Relaxed point defects in TiFeSiCo (R-3m)

Each is one defect in a periodic cell, named by the atoms that it adds and removes. Nearby atoms may have rearranged, and its site needn't be the most stable one. Unless it was free, the lattice is the bulk crystal's, which may come from another functional.

One Ti vacancy (Co24Fe24Si24Ti23, net moment 3 μB), relaxed in r2SCAN:
95
Lattice="8.1412 6.8981 0.105 8.1412 -2.2003 6.5402 0 -11.5959 -6.7502" pbc="T T T"
Co 6.134 -5.821 -5.864
Si 2.055 -10.427 -5.056
Si 4.085 -6.964 -5.012
Si 8.148 -6.941 -5.041
Si 6.112 -3.527 -4.955
Fe 2.039 -8.104 -4.254
Fe 6.109 -8.105 -4.254
Fe 8.154 -4.658 -4.259
Fe 4.074 -4.651 -4.197
Ti 4.084 -9.254 -3.433
Ti 2.032 -5.792 -3.383
Ti 6.123 -5.798 -3.399
Ti 10.187 -5.799 -3.395
Ti 4.08 -2.353 -3.33
Ti 8.15 -2.36 -3.348
Fe 6.124 -10.399 -2.62
Fe 4.077 -6.946 -2.571
Fe 8.152 -6.938 -2.573
Fe 2.032 -3.485 -2.514
Fe 6.115 -3.499 -2.522
Fe 10.189 -3.5 -2.521
Fe 8.139 -0.047 -2.472
Si 6.113 -8.079 -1.814
Si 10.186 -8.08 -1.813
Si 4.072 -4.634 -1.758
Si 8.15 -4.634 -1.779
Si 12.239 -4.645 -1.762
Si 2.05 -1.202 -1.68
Si 6.107 -1.182 -1.708
Si 10.18 -1.181 -1.708
Si 8.142 2.286 -1.656
Co 8.148 -9.216 -0.968
Co 6.112 -5.774 -0.918
Co 10.187 -5.775 -0.918
Co 14.254 -5.766 -0.884
Co 4.072 -2.329 -0.862
Co 8.146 -2.331 -0.869
Co 12.221 -2.326 -0.862
Co 6.106 1.121 -0.809
Co 10.183 1.127 -0.807
Co 8.143 4.551 -0.739
Ti 10.178 -10.352 -0.16
Ti 6.116 -10.347 -0.162
Ti 4.072 -6.901 -0.107
Ti 8.146 -6.886 -0.107
Ti 12.221 -6.904 -0.11
Ti 6.11 -3.455 -0.062
Ti 10.183 -3.453 -0.067
Ti 4.074 -0.009 0.004
Ti 8.144 0.004 -0.018
Ti 6.117 3.448 0.049
Ti 10.172 3.451 0.053
Co 8.149 -11.528 0.599
Co 6.112 -8.018 0.691
Co 10.178 -8.023 0.688
Co 4.073 -4.576 0.746
Co 12.223 -4.578 0.737
Co 8.145 -4.566 0.757
Co 2.024 -1.12 0.789
Co 6.109 -1.13 0.803
Co 10.178 -1.128 0.8
Co 4.072 2.314 0.844
Co 8.145 2.32 0.847
Si 8.145 -9.169 1.528
Si 6.108 -5.712 1.596
Si 10.17 -5.712 1.592
Si 4.073 -2.266 1.643
Si 8.144 -2.265 1.627
Si 12.209 -2.265 1.646
Si 6.114 1.167 1.696
Si 10.177 1.168 1.696
Fe 8.139 -6.811 2.361
Fe 6.089 -3.416 2.389
Fe 10.202 -3.417 2.382
Fe 14.256 -3.406 2.39
Fe 8.145 0.068 2.438
Fe 4.116 0.027 2.465
Fe 12.177 0.025 2.463
Fe 10.18 3.494 2.502
Ti 8.141 -4.416 3.266
Ti 6.232 -1.164 3.3
Ti 10.058 -1.165 3.3
Ti 14.242 -1.096 3.264
Ti 12.203 2.336 3.314
Ti 8.146 2.363 3.307
Fe 12.195 -2.252 4.083
Fe 10.168 1.192 4.13
Fe 14.245 1.207 4.132
Fe 12.234 4.643 4.183
Si 8.147 0.091 4.894
Si 12.197 0.053 4.887
Si 14.237 3.493 4.962
Co 10.179 -1.073 5.761
Co 12.215 2.367 5.784
Fe 8.146 -2.171 6.329

One Fe vacancy (Co24Fe23Si24Ti24, net moment 1.2 μB), relaxed in r2SCAN:
95
Lattice="8.1412 6.8981 0.105 8.1412 -2.2003 6.5402 0 -11.5959 -6.7502" pbc="T T T"
Ti 8.14 -4.689 -6.502
Co 4.072 -9.269 -5.899
Co 6.085 -5.832 -5.862
Si 2.062 -10.393 -5.062
Si 4.081 -6.955 -4.998
Si 8.141 -6.992 -5.008
Si 6.082 -3.498 -4.959
Fe 4.06 -11.545 -4.293
Fe 2.038 -8.103 -4.245
Fe 6.113 -8.091 -4.245
Fe 4.085 -4.651 -4.193
Ti 4.084 -9.234 -3.427
Ti 2.043 -5.806 -3.377
Ti 6.237 -5.732 -3.418
Ti 10.047 -5.732 -3.418
Ti 8.144 -2.488 -3.382
Fe 6.107 -10.392 -2.614
Fe 4.109 -6.926 -2.576
Fe 12.172 -6.925 -2.575
Fe 8.141 -6.969 -2.548
Fe 2.035 -3.5 -2.508
Fe 6.082 -3.481 -2.492
Fe 10.197 -3.481 -2.499
Fe 8.147 -0.091 -2.474
Si 6.109 -8.064 -1.811
Si 10.175 -8.064 -1.812
Si 4.078 -4.637 -1.759
Si 12.205 -4.631 -1.758
Si 8.142 -4.635 -1.739
Si 6.118 -1.187 -1.705
Si 10.179 -1.187 -1.709
Si 8.143 2.259 -1.647
Co 8.142 -9.218 -0.96
Co 6.107 -5.771 -0.913
Co 10.174 -5.768 -0.916
Co 14.251 -5.774 -0.896
Co 8.142 -2.335 -0.872
Co 12.212 -2.322 -0.858
Co 4.064 -2.322 -0.848
Co 6.112 1.121 -0.802
Co 10.177 1.117 -0.805
Co 8.14 4.586 -0.737
Ti 6.109 -10.337 -0.164
Ti 10.176 -10.336 -0.163
Ti 4.074 -6.896 -0.111
Ti 8.14 -6.903 -0.099
Ti 12.204 -6.894 -0.116
Ti 2.033 -3.456 -0.058
Ti 6.105 -3.448 -0.044
Ti 10.177 -3.445 -0.05
Ti 4.078 0.001 -0.002
Ti 8.143 -0.013 -0.007
Ti 6.107 3.449 0.046
Co 8.143 -11.445 0.621
Co 6.102 -8.023 0.694
Co 10.177 -8.019 0.696
Co 4.068 -4.576 0.749
Co 12.214 -4.569 0.748
Co 8.141 -4.571 0.753
Co 2.064 -1.142 0.778
Co 6.106 -1.125 0.806
Co 10.178 -1.125 0.805
Co 8.141 2.316 0.854
Si 8.143 -9.178 1.545
Si 6.106 -5.719 1.594
Si 10.179 -5.718 1.594
Si 12.215 -2.265 1.646
Si 4.06 -2.259 1.653
Si 8.139 -2.268 1.657
Si 6.104 1.181 1.699
Si 10.175 1.18 1.701
Fe 8.146 -6.856 2.355
Fe 6.101 -3.4 2.409
Fe 10.172 -3.402 2.408
Fe 14.255 -3.411 2.402
Fe 8.135 0.037 2.457
Fe 12.21 0.046 2.457
Fe 10.169 3.503 2.506
Ti 8.139 -4.547 3.229
Ti 12.204 -4.547 3.219
Ti 6.098 -1.101 3.279
Ti 10.172 -1.102 3.28
Ti 14.253 -1.11 3.269
Ti 8.141 2.338 3.326
Ti 12.206 2.357 3.322
Fe 8.137 -2.245 4.136
Fe 12.213 -2.249 4.085
Fe 10.178 1.204 4.139
Fe 14.246 1.2 4.136
Si 10.167 -3.38 4.852
Si 8.141 0.057 4.908
Si 12.211 0.068 4.895
Si 14.243 3.522 4.956
Co 10.168 -1.076 5.753
Co 12.219 2.384 5.795

One Co vacancy (Co23Fe24Si24Ti24, net moment 1.7 μB), relaxed in r2SCAN:
95
Lattice="8.1412 6.8981 0.105 8.1412 -2.2003 6.5402 0 -11.5959 -6.7502" pbc="T T T"
Co 4.07 -9.27 -5.894
Co 6.109 -5.823 -5.85
Si 2.034 -10.413 -5.051
Si 4.069 -6.964 -5
Si 8.142 -6.966 -5.008
Si 6.1 -3.514 -4.946
Fe 4.068 -11.546 -4.291
Fe 2.042 -8.099 -4.236
Fe 6.104 -8.1 -4.241
Fe 4.07 -4.652 -4.186
Fe 8.14 -4.651 -4.196
Ti 4.066 -9.248 -3.417
Ti 8.139 -9.238 -3.419
Ti 2.037 -5.805 -3.366
Ti 6.104 -5.802 -3.381
Ti 10.177 -5.8 -3.384
Ti 4.08 -2.352 -3.312
Ti 8.141 -2.34 -3.33
Fe 6.1 -10.387 -2.604
Fe 4.074 -6.947 -2.552
Fe 8.137 -6.939 -2.551
Fe 12.206 -6.939 -2.553
Fe 2.039 -3.496 -2.505
Fe 6.112 -3.5 -2.501
Fe 10.17 -3.498 -2.502
Fe 8.144 -0.048 -2.455
Si 6.104 -8.08 -1.791
Si 10.164 -8.075 -1.795
Si 8.141 -4.628 -1.783
Si 4.081 -4.628 -1.739
Si 12.199 -4.624 -1.739
Si 6.112 -1.196 -1.687
Si 10.173 -1.196 -1.684
Si 8.146 2.277 -1.653
Co 8.134 -9.177 -0.935
Co 6.087 -5.791 -0.928
Co 10.194 -5.79 -0.931
Co 14.244 -5.774 -0.907
Co 8.141 -2.299 -0.882
Co 4.124 -2.351 -0.836
Co 12.16 -2.35 -0.835
Co 6.104 1.121 -0.801
Co 10.182 1.121 -0.798
Co 8.149 4.564 -0.806
Ti 10.17 -10.342 -0.155
Ti 12.212 -6.898 -0.102
Ti 2.047 -3.449 -0.059
Ti 8.139 -6.741 -0.032
Ti 6.253 -3.525 0.006
Ti 10.03 -3.524 0.006
Ti 14.236 -3.444 -0.049
Ti 4.074 -0.008 0.001
Ti 8.144 0 -0.006
Ti 12.209 -0.008 0.006
Ti 6.115 3.45 0.045
Co 8.136 -11.471 0.637
Co 6.112 -8.023 0.694
Co 10.164 -8.02 0.696
Co 4.092 -4.571 0.748
Co 12.192 -4.567 0.754
Co 2.035 -1.128 0.791
Co 6.105 -1.134 0.798
Co 10.182 -1.136 0.8
Co 8.147 2.328 0.854
Si 8.14 -9.153 1.533
Si 6.102 -5.727 1.602
Si 10.182 -5.727 1.603
Si 4.079 -2.272 1.638
Si 8.143 -2.255 1.637
Si 12.206 -2.273 1.643
Si 6.107 1.18 1.697
Si 10.182 1.181 1.698
Fe 8.143 -6.883 2.372
Fe 6.084 -3.392 2.421
Fe 10.198 -3.397 2.419
Fe 14.248 -3.405 2.405
Fe 8.142 0.049 2.459
Fe 12.216 0.048 2.461
Fe 10.176 3.498 2.509
Ti 8.144 -4.562 3.04
Ti 6.103 -1.094 3.274
Ti 10.179 -1.099 3.275
Ti 14.249 -1.11 3.276
Ti 12.209 2.351 3.327
Fe 8.144 -2.259 4.071
Fe 12.216 -2.251 4.092
Fe 10.173 1.208 4.144
Fe 14.255 1.204 4.137
Si 10.179 -3.394 4.836
Si 8.139 0.073 4.897
Si 12.216 0.068 4.897
Si 14.26 3.509 4.939
Co 10.177 -1.076 5.74
Co 12.212 2.371 5.794
Ti 8.142 -2.208 6.52

One Si vacancy (Co24Fe24Si23Ti24, net moment 3.3 μB), relaxed in r2SCAN:
95
Lattice="8.1412 6.8981 0.105 8.1412 -2.2003 6.5402 0 -11.5959 -6.7502" pbc="T T T"
Co 4.079 -9.273 -5.884
Co 6.11 -5.832 -5.845
Si 2.043 -10.411 -5.065
Si 4.072 -6.981 -4.989
Si 8.146 -6.958 -4.991
Si 6.115 -3.515 -4.94
Fe 2.042 -8.078 -4.252
Fe 6.082 -8.116 -4.222
Fe 4.068 -4.656 -4.191
Fe 8.141 -4.657 -4.222
Ti 3.948 -9.313 -3.384
Ti 8.138 -9.241 -3.419
Ti 2.036 -5.787 -3.381
Ti 6.099 -5.81 -3.37
Ti 10.194 -5.675 -3.322
Ti 8.258 -2.39 -3.287
Fe 6.095 -10.393 -2.608
Fe 4.06 -6.96 -2.56
Fe 8.146 -6.942 -2.563
Fe 2.04 -3.49 -2.51
Fe 6.112 -3.488 -2.503
Fe 8.151 -0.044 -2.452
Si 6.102 -8.083 -1.798
Si 10.18 -8.069 -1.803
Si 4.071 -4.635 -1.75
Fe 8.138 -4.609 -1.777
Si 12.236 -4.654 -1.739
Si 6.117 -1.185 -1.698
Si 10.178 -1.153 -1.685
Si 8.145 2.271 -1.648
Co 8.146 -9.223 -0.954
Co 6.052 -5.81 -0.894
Co 10.23 -5.83 -0.893
Co 14.254 -5.777 -0.906
Co 4.066 -2.32 -0.852
Co 8.128 -2.293 -0.819
Co 12.24 -2.318 -0.835
Co 6.112 1.13 -0.799
Co 10.174 1.134 -0.8
Co 8.144 4.573 -0.753
Ti 10.183 -10.34 -0.16
Ti 10.185 -3.476 -0.183
Ti 8.145 -6.877 -0.114
Ti 12.223 -6.915 -0.094
Ti 6.103 -3.458 -0.045
Ti 14.259 -3.451 -0.04
Ti 2.036 -3.437 -0.046
Ti 4.078 -0.001 -0.007
Ti 8.145 0.014 0.011
Ti 12.204 -0.007 0.011
Ti 6.109 3.448 0.061
Co 8.149 -11.471 0.648
Co 6.103 -8.036 0.702
Co 10.179 -8.03 0.7
Co 12.212 -4.579 0.74
Co 4.059 -4.568 0.755
Co 8.149 -4.557 0.773
Co 2.049 -1.119 0.808
Co 6.113 -1.121 0.803
Co 10.176 -1.139 0.795
Co 8.144 2.334 0.863
Si 8.147 -9.169 1.544
Si 6.111 -5.716 1.586
Si 10.174 -5.709 1.569
Si 8.151 -2.267 1.642
Si 12.218 -2.276 1.638
Si 4.065 -2.263 1.652
Si 6.103 1.191 1.711
Si 10.177 1.19 1.702
Fe 8.139 -6.852 2.349
Fe 6.105 -3.396 2.41
Fe 10.184 -3.404 2.36
Fe 14.284 -3.415 2.418
Fe 4.105 0.032 2.437
Fe 12.213 0.048 2.459
Fe 8.143 0.054 2.461
Fe 10.17 3.536 2.528
Ti 8.148 -4.548 3.213
Ti 12.214 -4.549 3.208
Ti 6.118 -1.101 3.272
Ti 10.182 -1.101 3.26
Ti 14.255 -1.105 3.271
Ti 12.211 2.356 3.324
Fe 8.149 -2.245 4.08
Fe 12.219 -2.248 4.08
Fe 10.178 1.206 4.136
Fe 14.251 1.202 4.137
Fe 12.217 4.652 4.188
Si 10.183 -3.382 4.831
Si 8.144 0.073 4.898
Si 12.216 0.07 4.896
Si 14.25 3.512 4.948
Co 10.183 -1.076 5.735
Co 12.225 2.371 5.795
Ti 8.148 -2.206 6.527
